Relaxed structures from a DFT study of the aqueous cleavage of the Al-O bond of Al(OH)F(H2O)-OAl(OH)2(H2O) (a cluster model of Al2O3) by HF2⁻; 3 further explicit waters

They can include metastable forms and fragments. Learned potentials proposed many of the starting structures.

The reactants' complex (2 Al, 3 F, 14 H and 9 O atoms, charge -1, singlet), relaxed in B3LYP-D4 in a continuum of water:
28
pbc="F F F"
O 1.069 -2.912 1.603
Al 0.808 -1.707 0.37
O 2.228 -1.51 -0.657
O -0.654 -1.946 -0.6
O 0.672 -0.042 1.08
Al 0.987 1.544 0.218
O 0.76 1.639 -1.545
O 2.857 0.935 -0.097
F 1.567 2.835 1.184
F -1.364 0.489 2.468
F -2.697 1.179 -1.104
O -0.978 -0.057 -2.287
O -0.867 2.063 0.515
O -2.884 -0.836 0.724
H 0.296 -3.34 1.996
H 2.835 -2.248 -0.801
H -0.812 -0.873 -1.666
H -1.48 -1.731 -0.108
H 1.569 1.592 -2.073
H 3.443 0.984 0.676
H 2.822 -0.04 -0.367
H -2.378 -0.399 1.452
H -1.793 0.445 -1.848
H -0.208 0.601 -2.077
H -1.187 1.614 1.356
H -1.548 1.787 -0.169
H -2.946 -0.127 0.045
H -0.116 0.059 1.712

The products' complex (2 Al, 3 F, 14 H and 9 O atoms, charge -1, singlet), relaxed in B3LYP-D4 in a continuum of water:
28
pbc="F F F"
O -2.34 -2.606 -1.437
Al -1.243 -1.354 -0.866
O -0.038 -2.063 0.265
O -0.436 -0.674 -2.287
O -2.059 -0.007 -0.08
Al 0.611 1.258 1.927
O 0.975 -0.666 2.222
O 1.532 0.983 0.34
F -1.055 0.915 2.323
F 1.59 1.677 3.274
F 0.225 2.896 1.377
O 2.482 -1.373 -0.436
O -1.67 2.663 -0.625
O 0.603 1.763 -1.941
H -2.871 -3.073 -0.779
H -0.158 -2.999 0.481
H 0.01 -1.281 -2.893
H -0.206 2.241 -1.643
H 0.685 -1 3.085
H 1.196 1.384 -0.537
H -1.827 0.176 0.848
H 2.61 -1.347 -1.397
H 1.589 -1.781 -0.301
H 0.545 -1.263 1.522
H -1.877 1.701 -0.501
H -1.085 2.868 0.134
H 1.958 0.11 0.092
H 0.254 0.854 -2.166

An intermediate (2 Al, 3 F, 14 H and 9 O atoms, charge -1, singlet), relaxed in B3LYP-D4 in a continuum of water:
28
pbc="F F F"
O -0.713 2.453 1.73
Al -0.724 0.711 1.503
O 0.588 0.037 2.463
O -2.286 -0.079 1.746
O -0.394 0.297 -0.214
Al -0.842 -1.091 -1.461
O 0.441 -2.189 -0.432
O 0.696 -0.512 -2.581
F -1.938 -0.051 -2.38
F 1.988 1.082 -1.135
F -1.089 -2.512 -2.48
O 2.425 -0.85 0.67
O -2.256 -1.695 -0.247
O 1.649 3.26 0.434
H -1.454 2.961 1.372
H 0.874 0.518 3.251
H 1.863 -0.511 1.413
H -2.527 -0.393 2.628
H 0.756 -2.98 -0.895
H 0.419 -0.098 -3.414
H 1.312 0.149 -2.121
H 1.809 2.491 -0.159
H 2.417 -0.109 0.017
H 1.244 -1.736 -0.019
H -2.387 -1.125 0.585
H -3.125 -1.791 -0.667
H 0.812 3.033 0.9
H 0.443 0.731 -0.51

An intermediate (2 Al, 3 F, 14 H and 9 O atoms, charge -1, singlet), relaxed in B3LYP-D4 in a continuum of water:
28
pbc="F F F"
O -2.727 -1.489 -0.575
Al -1.054 -1.099 -0.944
O -0.044 -2.467 -0.462
O -0.749 -0.492 -2.564
O -0.453 0.211 0.127
Al 0.834 0.465 1.566
O 1.002 -1.509 1.679
O 2.249 0.336 0.171
F -0.497 0.413 2.771
F 2.106 0.611 2.79
F 0.715 2.23 1.244
O -2.783 -0.984 2.213
O 0.559 3.283 -1.195
O 1.556 0.951 -2.305
H -3.42 -0.98 -1.018
H -0.443 -3.346 -0.426
H -0.95 -1.045 -3.33
H 1.214 1.838 -2.042
H 0.578 -1.869 2.474
H 2.812 -0.453 0.185
H -0.85 1.075 -0.057
H -1.956 -0.478 2.367
H -2.802 -1.151 1.244
H 0.611 -2.013 0.889
H 1.112 4.077 -1.243
H 0.643 2.961 -0.264
H 1.995 0.501 -0.791
H 0.743 0.422 -2.506

An intermediate (2 Al, 3 F, 14 H and 9 O atoms, charge -1, singlet), relaxed in B3LYP-D4 in a continuum of water:
28
pbc="F F F"
O -0.551 -2.763 0.088
Al -0.609 -1.051 -0.341
O -0.512 -0.294 1.341
O -2.142 -0.538 -1.035
O 0.681 -0.486 -1.314
Al 2.171 0.334 -1.336
O -2.196 1.696 -2.5
O 1.832 -0.803 2.354
F 3.183 -0.167 -2.62
F 1.982 2.041 -1.508
F 3.092 0.136 0.111
O 1.456 -3.442 1.744
O -0.464 3.162 -0.954
O -1.06 2.238 1.499
H -0.6 -3.403 -0.636
H -0.745 0.691 1.421
H -2.966 -0.839 -0.629
H 0.687 -3.248 1.138
H -3.096 2.056 -2.495
H 1.791 -1.783 2.215
H -0.86 2.613 0.594
H 1.083 -3.966 2.469
H -2.244 0.857 -1.961
H 0.377 -0.441 1.811
H -1.089 2.673 -1.546
H 0.42 2.796 -1.167
H 2.382 -0.47 1.614
H -2.005 2.4 1.641
